Relaxed structures: BiPt on amorphous HfSiO4

The learned potential PET-MAD made the oxide and the electrode by melting and quenching. DFT then relaxed the atoms toward forces of 0.1 eV/Å.

A periodic stack of oxide and electrode (Bi24Hf19O76Pt24Si19), relaxed in r2SCAN:
162
Lattice="10.5 0 0 0 10.5 0 0 0 27.3347" pbc="T T T"
O 9.678 2.067 0.029
O 1.749 2.407 0.122
O 6.843 3.064 0.118
Hf 4.257 9.365 0.113
O 2.724 0.068 0.634
Si 0.349 3.095 0.6
O 7.85 8.774 0.756
O 5.766 0.09 1.046
Hf 9.895 9.734 0.975
O 0.28 8.035 1.309
O 6.453 6.379 1.633
O 4.482 8.149 1.62
Hf 6.431 2.207 1.701
Si 7.05 9.847 1.695
O 8.096 0.623 1.772
O 4.247 2.256 1.909
O 3.843 5.564 2.026
Hf 2.276 1.274 2.211
O 0.451 2.94 2.193
Si 4.924 6.747 2.244
O 0.32 0.426 2.276
O 9.297 6.08 2.339
O 8.188 3.095 2.724
O 5.965 3.928 2.743
Si 10.229 7.359 2.677
Hf 7.666 5.119 2.889
Hf 4.042 3.882 3.075
O 9.285 8.671 3.108
O 6.816 9.33 3.208
Hf 9.545 1.793 3.405
O 2.929 10.409 3.431
O 2.459 2.597 3.834
O 0.81 7.135 3.819
O 5.103 6.837 3.855
Si 8.182 9.322 4.141
O 8.652 0.309 4.448
O 7.601 5.79 4.682
O 4.446 3.464 5.004
Si 3.146 10.037 4.995
O 10.031 2.607 5.099
O 4.434 9.047 5.196
Si 3.18 2.521 5.346
Si 4.635 7.437 5.299
O 7.994 8.341 5.387
O 1.858 9.262 5.59
O 3.45 0.971 5.738
Hf 1.39 7.343 5.7
O 3.253 6.737 5.761
O 0.149 5.431 5.885
Si 7.432 6.888 5.875
O 5.877 7.07 6.282
O 2.207 3.229 6.407
Hf 0.314 3.494 6.643
O 8.334 6.432 7.12
Si 9.903 6.026 7.285
O 0.339 7.338 7.439
O 10.013 4.668 8.137
Bi 0.588 1.452 9.071
Bi 3.786 2.81 9.147
Bi 5.008 9.545 9.52
Bi 8.155 0.503 9.996
Pt 2.844 0.409 10.342
Bi 1.056 8.76 10.451
Bi 3.88 6.582 10.557
Pt 5.554 1.498 10.669
Bi 7.207 3.744 10.976
Pt 1.875 3.094 11.07
Pt 9.639 2.482 11.235
Bi 0.509 5.404 11.259
Bi 7.582 7.386 11.31
Pt 4.395 4.104 11.573
Pt 4.126 9.189 12.098
Pt 9.488 9.576 12.061
Pt 6.771 9.964 12.299
Bi 1.398 0.806 12.711
Pt 2.214 7.302 12.65
Pt 5.317 6.728 12.842
Bi 5.086 1.482 13.408
Pt 0.164 3.547 13.45
Pt 6.2 4.305 13.553
Bi 8.58 1.368 13.726
Bi 2.776 4.58 13.713
Bi 8.629 5.351 13.862
Bi 0.074 8.366 14.337
Pt 3.899 8.448 14.645
Bi 6.676 8.471 14.597
Pt 3.054 0.482 14.882
Pt 2.021 6.621 15.361
Pt 6.779 2.567 15.502
Pt 4.769 5.98 15.484
Pt 1.631 2.681 15.595
Pt 10.357 0.396 15.68
Pt 0.055 4.879 15.982
Pt 8.704 7.027 16.049
Pt 5.695 10.492 16.231
Pt 1.899 9.102 16.506
Pt 4.111 2.181 16.69
Bi 6.823 5.045 16.86
Bi 9.432 2.638 16.968
Bi 8.38 9.664 17.073
Bi 3.08 4.629 17.236
Bi 4.411 8.367 17.393
Bi 0.426 7.08 17.685
Bi 1.913 0.964 17.787
Bi 6.344 1.894 18.131
O 6.708 7.624 20.079
O 7.661 10.369 20.497
O 5.155 1.347 20.854
Si 7.398 8.813 20.885
O 3.407 7.396 21.375
O 6.043 5.202 21.486
Hf 5.349 7.122 21.624
O 8.774 8.291 21.619
O 2.625 0.95 21.758
Si 4.016 1.733 21.889
O 8.773 4.665 21.861
Hf 6.706 0.724 22.023
O 0.85 8.041 21.974
O 6.18 9.043 22.012
O 10.344 10.482 22.024
O 7.311 2.671 22.189
Si 7.184 4.345 22.171
O 3.739 3.283 22.257
O 1.772 5.552 22.308
Si 2.139 7.118 22.333
Si 10.057 8.923 22.324
O 0.67 2.914 22.837
Hf 1.184 0.94 23.064
O 4.818 1.06 23.271
Hf 9.378 3.644 23.412
Hf 2.376 4.08 23.439
O 5.192 6.993 23.573
O 7.733 10.479 23.655
O 7.302 4.597 23.813
O 2.431 7.488 23.918
O 9.868 8.94 24.015
O 1.858 10.132 24.433
O 2.777 2.136 24.556
Si 4.358 1.624 24.742
O 10.319 4.772 24.704
Si 8.43 9.524 24.723
O 3.222 5.072 24.876
O 0.224 1.53 25.037
O 8.411 2.661 25.07
O 5.322 2.806 25.149
Hf 4.18 6.786 25.17
Hf 1.23 8.364 25.349
O 7.879 8.178 25.364
Hf 6.749 4.034 25.675
O 4.11 0.487 25.877
Si 9.328 1.584 25.852
O 8.708 0.073 26.013
Si 9.974 5.469 26.141
O 5.746 5.708 26.144
O 0.079 6.94 26.077
Hf 1.999 0.84 26.171
O 5.465 8.204 26.339
O 8.347 5.499 26.427
O 2.931 8.15 26.358
O 0.607 9.862 26.703
Hf 7.078 7.168 26.855
O 0.13 4.561 27.327

A periodic stack of oxide and electrode (Bi24Hf19O76Pt24Si19), relaxed in r2SCAN:
162
Lattice="10.5 0 0 0 10.5 0 0 0 27.0153" pbc="T T T"
Hf 10.273 5.056 0.106
O 2.895 0.311 0.422
O 5.51 1.225 0.409
O 9.22 1.385 0.443
O 1.759 4.849 0.359
O 4.236 5.676 0.546
O 2.13 7.899 0.532
O 3.711 3.033 0.955
O 7.932 9.169 0.996
Hf 6.146 9.861 1.008
Si 3.155 4.6 1.08
Hf 1.571 9.721 1.287
O 10.273 3.474 1.627
Hf 8.994 7.668 1.641
Si 9.996 1.905 1.757
O 6.226 4.247 1.837
Hf 5.421 2.519 2.034
O 0.815 1.047 2.145
O 9.951 5.846 2.113
O 7.339 6.698 2.216
O 6.781 0.986 2.56
O 5.167 9.172 2.591
O 3.079 4.784 2.682
O 10.409 8.806 2.715
Si 6.802 5.353 2.911
O 9.148 1.865 3.169
O 2.808 10.251 3.197
O 7.983 4.514 3.62
Hf 9.92 4.476 3.579
Si 7.908 0.926 3.727
Si 4.146 9.443 3.755
O 4.731 2.463 3.881
O 5.652 5.708 4.017
O 8.386 9.891 3.968
O 1.427 3.224 4.103
Si 2.355 4.61 4.086
Hf 1.685 1.158 4.176
O 1.209 5.75 4.245
Si 9.887 9.286 4.213
O 3.554 8.137 4.511
O 0.269 0.008 4.777
O 4.845 10.361 4.925
O 7.424 1.614 5.092
O 3.464 4.702 5.242
O 9.86 8.007 5.191
Si 4.973 5.339 5.437
O 9.761 4.92 5.547
Hf 5.689 2.32 5.595
O 2.642 0.858 5.855
Hf 0.304 6.47 5.987
Si 3.526 7.743 6.098
O 5.811 4.181 6.184
Si 3.996 0.115 6.332
O 4.758 6.693 6.322
O 2.123 7.125 6.506
O 3.774 9.133 6.956
O 4.916 1.21 7.061
Bi 0.992 5.316 9.027
Bi 5.239 8.1 9.378
Bi 8.509 9.9 9.482
Bi 8.28 5.661 9.656
Bi 1.165 8.523 9.686
Bi 0.319 1.796 9.85
Bi 3.728 1.63 10.129
Bi 6.987 2.768 10.103
Pt 6.002 0.038 10.462
Pt 3.042 6.59 10.58
Pt 4.505 4.115 11.037
Pt 10.008 4.056 11.027
Pt 7.409 7.859 11.039
Pt 3.476 9.325 10.963
Pt 8.79 1.156 11.749
Pt 9.877 8.785 11.745
Bi 5.261 6.497 12.346
Bi 1.941 4.692 12.355
Pt 7.782 5.379 12.408
Pt 4.3 0.559 12.742
Bi 6.902 9.982 12.977
Bi 2.025 8.248 13.109
Bi 1.78 1.536 13.192
Bi 5.366 2.996 13.376
Bi 9.178 3.32 13.56
Pt 10.169 10.355 13.799
Bi 9.306 7.051 13.933
Pt 3.924 6.721 14.809
Pt 3.383 4.119 14.89
Pt 8.22 1.223 15.121
Pt 6.78 6.524 15.089
Pt 3.783 9.427 15.093
Pt 3.691 1.476 15.303
Pt 7.131 3.858 15.36
Pt 1.182 6.521 15.371
Pt 0.731 3.98 15.491
Pt 6.319 9.429 15.54
Pt 0.814 1.303 15.841
Pt 1.159 9.224 15.772
Pt 8.988 9.112 15.975
Bi 6.007 1.456 16.791
Bi 5.082 5.07 16.809
Bi 9.166 4.262 17.152
Bi 3.116 7.858 17.194
Bi 2.465 2.777 17.337
Bi 9.303 0.913 17.548
Bi 7.076 7.796 17.507
Bi 10.258 7.254 17.586
O 0.636 1.756 20.216
O 1.347 9.592 20.385
O 0.071 4.426 20.578
O 5.192 3.636 20.883
O 10.222 7.054 20.912
O 8.059 5.386 20.974
Si 0.78 0.411 21.106
Si 0.818 3.108 21.165
O 2.456 3.323 21.207
Si 9.63 5.585 21.297
Si 3.973 3.004 21.737
O 9.872 10.176 21.673
Hf 6.325 4.978 21.868
Hf 0.872 8.323 21.901
O 4.152 1.417 22.011
O 5.111 6.472 22.1
O 2.904 8.821 22.34
O 1.628 0.657 22.512
O 0.047 2.616 22.509
O 1.761 6.587 22.802
O 9.88 5.47 22.912
O 4.239 3.809 23.163
Hf 3.559 0.046 23.272
O 7.356 0.719 23.312
Hf 3.732 7.249 23.26
Hf 8.966 10.025 23.407
O 7.747 8.458 23.605
O 1.597 4.15 23.655
O 7.024 4.708 23.661
Si 0.809 5.522 23.667
O 0.078 8.683 23.814
O 5.035 8.845 23.85
Hf 1.078 2.259 24.196
Si 6.477 8.522 24.605
Si 6.664 0.898 24.749
O 5.054 1.083 24.685
Si 3.904 4.166 24.716
O 2.51 0.79 24.791
O 9.825 0.856 24.755
O 3.78 5.798 24.798
O 2.668 8.082 24.996
O 0.563 6.02 25.189
O 2.816 3.151 25.389
O 6.297 7.089 25.375
Hf 6.756 5.099 25.519
O 6.86 9.906 25.509
O 7.586 1.997 25.561
O 5.218 3.801 25.634
O 10.303 3.056 25.716
Hf 0.743 8.094 25.7
Si 9.185 1.864 25.903
Hf 3.8 1.598 26.324
O 8.355 4.753 26.524
Hf 3.762 7.317 26.563
O 0.342 9.672 26.808
O 9.831 7.131 26.948
O 4.943 8.758 26.941

A periodic stack of oxide and electrode (Bi24Hf19O76Pt24Si19), relaxed in r2SCAN:
162
Lattice="10.5 0 0 0 10.5 0 0 0 26.6834" pbc="T T T"
O 5.834 10.486 0.056
Hf 1.31 2.97 0.42
O 3.297 6.307 0.433
O 9.901 2.72 0.545
O 8.314 0.211 0.915
Hf 0.254 7.441 0.942
Si 2.426 10.124 0.973
O 5.444 8.115 1.207
O 1.592 8.793 1.288
Si 5.335 9.717 1.397
O 1.521 0.916 1.553
O 9.148 8.172 1.56
O 3.817 10.098 1.789
O 7.744 3.61 1.906
Hf 4.416 6.668 1.949
O 2.326 3.54 2.069
O 4.893 4.533 2.092
O 0.511 5.877 2.145
Si 6.496 4.411 2.555
O 6.29 10.146 2.627
Hf 8.429 9.675 2.68
Si 3.704 3.5 2.829
O 6.699 6.026 2.784
O 4.513 2.128 2.89
Si 0.833 0.858 3.13
O 10.258 10.183 3.21
O 0.066 2.253 3.397
O 3.34 7.322 3.419
Si 0.213 5.915 3.724
Hf 8.751 2.857 3.829
O 7.88 1.123 3.869
O 9.091 5.707 3.915
O 6.532 3.605 3.957
O 7.861 8.157 3.974
O 2.075 0.623 4.119
Hf 5.773 1.161 4.051
Si 7.681 6.59 4.086
O 3.548 4.224 4.279
O 0.798 7.329 4.289
O 0.939 4.739 4.595
Si 2.369 7.52 4.729
O 4.562 10.304 4.703
Si 3.047 10.442 5.247
Si 2.396 4.72 5.354
O 6.953 5.955 5.377
O 2.517 8.917 5.496
O 8.483 3.31 5.712
O 2.72 6.276 5.726
O 5.574 2.181 5.812
Hf 6.671 4.057 5.98
O 3.079 0.88 6.544
O 2.53 3.771 6.627
Hf 4.038 2.552 7.152
O 5.403 4.13 7.458
Bi 7.223 0.909 8.777
Bi 1.136 6.018 9.406
Bi 3.786 8.403 9.469
Pt 4.335 1.675 9.581
Bi 0.53 9.335 9.69
Bi 1.692 2.1 9.904
Bi 5.403 4.049 10.059
Bi 7.08 7.742 10.513
Pt 8.561 10.013 10.691
Pt 5.712 10.167 10.673
Pt 3.543 6.004 10.782
Pt 7.341 2.282 11.128
Bi 9.066 4.494 11.075
Pt 2.76 10.365 11.14
Pt 9.856 7.329 11.209
Pt 1.351 4.216 11.479
Pt 4.358 8.433 12.308
Pt 3.913 3.932 12.544
Bi 4.891 1.358 12.739
Bi 1.822 7.045 12.69
Bi 8.909 0.997 13
Pt 6.928 9.304 12.994
Bi 5.524 6.095 13.285
Pt 6.646 3.483 13.491
Pt 10.007 5.251 13.454
Bi 1.583 10.467 13.745
Bi 9.055 7.89 13.864
Bi 1.395 3.138 14.022
Pt 8.96 3.114 14.79
Pt 3.156 8.369 14.809
Pt 3.288 5.623 14.856
Pt 7.763 5.707 14.929
Pt 6.999 1.036 15.007
Pt 3.924 0.465 15.226
Pt 3.98 3.118 15.25
Bi 5.846 9.027 15.49
Pt 0.332 8.915 15.769
Pt 0.378 4.824 16.128
Pt 6.647 3.54 16.239
Pt 0.364 1.694 16.413
Bi 5.51 5.89 16.696
Bi 8.814 10.465 16.844
Bi 2.1 6.845 16.978
Bi 9.183 6.855 16.993
Bi 2.166 10.296 17.291
Bi 5.14 1.711 17.427
Bi 2.325 3.313 17.466
Bi 8.989 3.402 17.613
O 1.508 5.903 19.939
O 0.846 8.879 19.959
Si 0.88 7.313 20.437
O 9.804 6.977 20.544
O 9.009 10.154 20.549
O 6.329 10.313 20.499
O 3.639 0.858 20.572
O 0.994 0.742 20.932
O 2.142 3.136 21.024
Si 0.073 9.911 21.007
O 4.314 8.83 21.218
Si 4.808 10.354 21.162
Si 2.349 1.558 21.308
Si 7.641 9.685 21.294
O 7.088 5.225 21.578
O 7.575 8.094 21.698
O 9.853 4.309 21.835
Hf 1.679 4.957 21.757
O 1.78 7.379 21.849
O 3.655 5.605 21.922
Hf 8.706 6.197 21.953
O 8.161 2.236 22.425
O 10.422 9.263 22.494
O 5.641 3 22.582
Hf 5.411 4.901 22.572
O 5.003 0.452 22.658
Hf 3.826 7.683 22.765
Si 9.37 3.147 22.873
O 7.446 10.186 22.855
O 2.569 1.479 22.989
O 0.14 2.198 23.176
O 0.161 6.166 23.187
O 5.593 6.819 23.3
Hf 6.6 1.54 23.423
O 2.529 9.287 23.44
O 2.01 4.029 23.689
Hf 0.935 8.054 23.701
Hf 6.934 8.331 23.805
Si 1.557 2.471 23.873
O 8.286 6.764 23.933
O 4.983 8.976 24.23
O 2.623 6.87 24.271
Hf 3.753 0.041 24.406
O 8.984 3.846 24.358
O 4.698 4.572 24.599
O 4.872 1.807 24.854
Hf 9.717 5.693 25.034
O 7.608 1.435 25.335
O 1.556 1.967 25.375
O 7.677 9.241 25.396
Hf 2.858 5.308 25.452
Si 4.833 3.25 25.615
O 0.133 7.499 25.573
O 0.975 4.816 26.075
O 2.803 10.247 26.113
Si 7.431 0.07 26.275
O 3.422 3.476 26.385
Hf 8.198 3.326 26.482
O 6.163 3.463 26.47
O 8.59 5.269 26.539

A periodic stack of oxide and electrode (Bi24Hf19O76Pt24Si19), relaxed in r2SCAN:
162
Lattice="10.5 0 0 0 10.5 0 0 0 26.7679" pbc="T T T"
O 5.552 6.234 0.013
O 9.296 2.761 0.213
O 3.909 3.898 0.407
Si 0.305 2.287 0.463
O 0.279 0.655 0.629
O 9.679 7.221 0.585
O 3.352 0.294 0.8
O 1.596 5.235 0.779
O 6.618 3.005 0.869
Hf 4.897 2.048 0.96
Si 8.139 3.342 1.196
Hf 0.919 7.002 1.319
O 8.401 4.902 1.357
O 6.874 8.039 1.454
O 9.31 9.446 1.804
O 0.835 2.853 1.909
O 3.484 6.21 1.997
O 1.493 9.235 1.967
Si 0.143 10.266 1.981
Hf 2.659 4.044 2.174
Si 3.049 9.938 2.168
O 6.114 0.796 2.302
Hf 8.408 6.656 2.257
O 4.243 8.91 2.303
O 3.669 2.429 2.468
O 8.438 2.438 2.647
O 10.316 6.573 3.015
O 0.151 0.645 3.337
Si 7.096 1.6 3.336
Hf 5.928 8.886 3.393
O 2.819 0.15 3.637
Si 3.784 6.389 3.628
O 7.613 5.561 3.745
Hf 10.486 2.829 3.817
O 1.322 4.381 3.751
O 7.93 8.142 3.85
O 3.789 4.757 3.955
O 5.144 7.157 3.982
O 7.751 0.401 4.242
O 2.375 6.978 4.211
O 6.406 2.694 4.258
O 5.075 9.917 4.833
O 9.596 4.294 4.895
Hf 0.706 6.061 4.899
Si 3.746 0.292 5.067
O 1.305 2.143 5.121
O 10.426 8.637 5.061
Hf 0.834 0.039 5.211
Si 8.223 5.17 5.154
Si 8.846 8.191 5.199
O 4.092 1.819 5.471
Hf 2.886 3.658 5.492
O 9.057 6.599 5.688
Si 8.095 0.337 5.876
O 9.663 0.775 6.001
O 2.585 10.228 6.068
Hf 5.977 2.947 6.208
O 7.275 4.486 6.224
O 1.646 5.031 6.236
O 8.065 9.212 6.195
O 4.37 4.044 6.634
O 7.067 1.259 6.654
Bi 6.767 6.165 9.278
Bi 5.94 2.767 9.394
Bi 9.986 5.338 9.443
Bi 2.834 5.537 9.368
Bi 9.53 9.457 9.416
Bi 5.716 9.885 9.612
Bi 2.087 8.639 9.96
Bi 9.981 2.171 10.432
Bi 3.103 2.003 10.535
Pt 7.46 1.026 10.798
Pt 7.849 4.114 10.802
Pt 7.574 8.247 10.829
Pt 4.934 4.996 10.869
Pt 10.307 7.381 11.137
Pt 1.318 4.152 11.207
Pt 3.798 9.963 11.608
Bi 5.215 7.603 12.057
Pt 9.429 9.984 12.082
Pt 9.645 5.116 12.584
Pt 1.4 9.036 12.718
Pt 3.463 3.557 12.765
Bi 2.264 6.324 12.759
Pt 8.998 2.394 12.936
Bi 6.297 4.167 13.307
Bi 7.167 0.243 13.517
Bi 4.181 1.192 13.732
Bi 8.795 7.481 13.678
Pt 0.964 3.352 14.05
Bi 0.369 0.633 14.283
Pt 3.611 8.816 14.364
Pt 5.256 6.468 14.518
Pt 0.583 5.981 14.852
Pt 9.1 4.058 15.156
Pt 3.222 4.7 15.161
Pt 6.964 2.303 15.434
Pt 6.146 8.789 15.435
Pt 8.604 0.059 15.946
Pt 2.778 0.399 15.922
Pt 7.488 6.193 16.023
Pt 10.205 8.245 16.084
Bi 2.529 7.291 16.311
Bi 5.511 4.37 16.599
Bi 1.857 2.89 16.672
Bi 5.362 0.491 16.901
Bi 9.063 2.377 17.331
Bi 9.813 5.69 17.319
Bi 7.804 8.472 17.532
Bi 0.693 10.287 17.557
O 0.106 8.501 20.043
O 6.854 1.542 20.548
O 4.928 3.371 20.581
O 8.407 9.972 20.564
Si 9.838 9.533 21.073
Si 6.278 2.866 21.291
O 0.549 6.027 21.296
Si 0.689 7.591 21.309
Si 7.201 0.207 21.378
O 1.846 3.45 21.351
O 5.932 9.684 21.44
O 7.44 3.94 21.611
O 0.275 0.163 21.715
O 3.249 0.899 21.838
O 1.988 8.359 21.841
Hf 3.584 2.845 21.972
O 9.851 8.272 22.241
O 3.31 5.378 22.369
Hf 1.971 10.236 22.639
Hf 1.325 4.763 22.665
O 4.687 7.672 22.699
O 5.67 2.477 22.819
Si 5.769 8.867 22.838
O 7.668 0.536 22.887
O 7.202 8.222 23.177
Si 4.34 6.198 23.262
Hf 7.324 4.409 23.527
O 5.64 5.41 23.737
O 0.4 3.301 23.777
O 2.89 3.364 23.93
O 8.754 5.685 23.856
O 0.955 6.665 24.044
Hf 8.882 7.609 23.959
O 5.218 9.968 23.958
O 1.963 0.932 24.36
O 2.538 8.985 24.392
Hf 6.683 1.233 24.49
Si 1.613 2.534 24.525
O 3.482 6.487 24.706
O 7.487 2.966 24.796
Si 2.088 7.473 24.809
O 9.869 8.91 25.132
Hf 3.884 10.14 25.555
O 4.93 1.342 25.766
O 7.48 7.83 25.777
O 7.62 0.219 25.937
O 1.388 2.691 26.14
O 4.978 8.739 26.369
O 2.148 7.507 26.455
Hf 8.703 9.264 26.607
Hf 3.657 5.79 26.727
Si 6.17 7.71 26.744

A periodic stack of oxide and electrode (Bi24Hf19O76Pt24Si19), relaxed in r2SCAN:
162
Lattice="10.5 0 0 0 10.5 0 0 0 27.8675" pbc="T T T"
O 3.889 0.647 0.033
O 10.159 7.65 0.068
Hf 8.406 5.956 0.274
O 9.991 2.872 0.439
O 1.381 9.946 0.352
O 4.27 8.436 0.636
O 6.993 4.649 0.679
Si 5.669 3.78 0.962
O 4.254 4.689 1.126
O 9.256 0.05 1.379
Hf 0.901 6.691 1.64
O 7.492 7.237 1.731
O 3.014 6.618 1.905
Hf 7.728 9.222 1.873
Si 1.633 9.963 1.956
Hf 9.782 1.913 2.083
O 9.697 5.721 2.078
O 5.928 9.887 2.081
Si 4.508 9.065 2.174
O 5.716 3.014 2.368
O 1.675 4.588 2.395
Si 3.234 5.078 2.414
O 0.755 8.658 2.421
O 3.165 9.944 2.413
O 0.986 0.823 2.618
O 8.019 2.006 2.847
O 4.697 8.036 3.379
Si 6.888 2.962 3.504
O 8.716 8.572 3.576
O 7.453 4.475 3.712
Hf 7.836 6.42 3.721
O 10.469 2.85 3.833
O 3.936 4.782 3.808
O 1.193 6.702 3.764
Hf 0.38 4.873 4.092
Hf 10.498 8.163 4.467
Hf 1.269 1.446 4.627
O 3.086 1.898 4.569
O 1.352 9.826 4.749
O 6.334 2.25 4.831
O 9.5 6.236 4.824
O 6.661 7.074 5.082
O 1.794 4.494 5.375
Si 3.408 4.854 5.394
Hf 4.915 7.874 5.389
O 4.421 10.038 5.421
Hf 4.648 1.851 5.751
O 3.694 6.38 5.815
O 4.205 3.736 6.229
O 0.052 8.654 6.439
Si 1.129 9.859 6.438
O 0.713 0.935 6.483
Si 4.096 9.91 7.054
O 4.914 8.56 7.345
O 2.484 9.599 7.267
O 4.486 0.909 7.529
Bi 5.056 4.361 9.524
Bi 2.68 6.422 9.466
Bi 7.435 7.155 9.729
Bi 9.438 4.683 10.002
Pt 4.979 6.832 11.039
Bi 2.065 2.712 11.08
Bi 3.121 8.983 11.215
Pt 7.044 4.821 11.271
Pt 1.206 5.309 11.411
Bi 9.677 8.897 11.404
Bi 9.168 1.805 11.848
Pt 4.74 3.084 11.891
Bi 5.701 0.461 11.995
Pt 9.165 6.329 12.283
Pt 1.107 7.64 12.824
Bi 3.471 5.565 12.988
Bi 6.738 7.682 13.125
Pt 8.066 10.107 13.257
Pt 0.843 1.991 13.471
Bi 6.639 3.769 13.776
Pt 3.582 8.293 13.816
Bi 0.153 4.701 14.077
Bi 3.545 1.851 14.181
Pt 8.684 2.128 14.449
Pt 9.526 8.114 14.645
Bi 1.118 9.87 14.59
Pt 5.498 10.138 14.577
Pt 7.998 5.855 14.921
Pt 4.259 4.21 15.377
Pt 1.635 3.171 16.092
Bi 4.611 7.061 16.093
Pt 7.088 8.19 16.131
Pt 7.537 0.494 16.186
Pt 10.299 1.169 16.328
Pt 3.344 9.575 16.31
Pt 9.45 3.798 16.481
Pt 6.704 3.478 16.583
Pt 4.778 1.515 16.683
Pt 0.046 6.453 16.673
Pt 2.694 5.492 17.171
Bi 9.453 9.128 17.232
Bi 7.903 5.867 17.637
Bi 2.142 1.062 17.888
Bi 5.66 9.792 17.942
Bi 1.925 7.963 18.046
Bi 8.337 2.065 18.279
Bi 4.536 3.743 18.257
Bi 0.727 4.295 18.529
O 8.432 8.2 20.293
O 5.24 6.559 20.696
Hf 7.198 6.717 20.832
O 10.265 10.172 20.764
O 8.043 4.979 21.095
Si 9.394 8.94 21.359
O 1.844 2.016 21.535
O 3.664 3.989 21.777
Hf 0.115 1.225 21.914
O 4.46 1.424 21.883
O 9.421 2.766 21.862
Hf 3.932 5.91 21.979
Si 3.265 2.471 22.12
O 2.131 6.643 22.062
O 10.322 7.849 22.121
Si 9.044 4.308 22.172
O 10.404 5.188 22.236
O 8.483 9.688 22.52
Si 0.638 6.57 22.673
O 7.233 7.426 22.662
O 5.944 9.699 23.306
Si 7.342 8.875 23.363
Hf 5.281 0.978 23.634
O 6.883 2.041 23.644
O 8.274 4.345 23.613
O 0.418 0.419 23.661
O 4.873 6.251 23.674
O 3.214 2.315 23.811
O 0.708 6.561 24.297
Si 7.303 3.373 24.464
O 5.884 4.084 24.823
O 3.229 4.713 24.767
Si 4.777 5.265 24.942
O 7.815 8.799 24.924
Si 2.59 3.253 25.021
O 0.991 3.301 25.071
Si 0.815 10.445 25.132
O 2.403 10.383 25.353
O 4.914 0.949 25.65
O 0.22 8.967 25.683
O 8.161 2.961 25.776
O 10.434 0.856 26.236
Hf 0.742 6.955 26.186
O 5.528 8.792 26.21
Si 7.09 8.447 26.335
Hf 9.983 3.24 26.382
O 4.858 5.842 26.434
O 2.671 7.825 26.434
O 3.138 2.745 26.452
Hf 3.77 9.613 26.647
O 9.809 5.25 26.731
O 7.452 6.933 26.749
Si 4.38 1.824 26.931
O 7.88 9.316 27.539
Hf 9.99 9.758 27.491
O 5.49 2.77 27.596
O 1.725 5.928 27.708
Hf 3.649 6.62 27.752
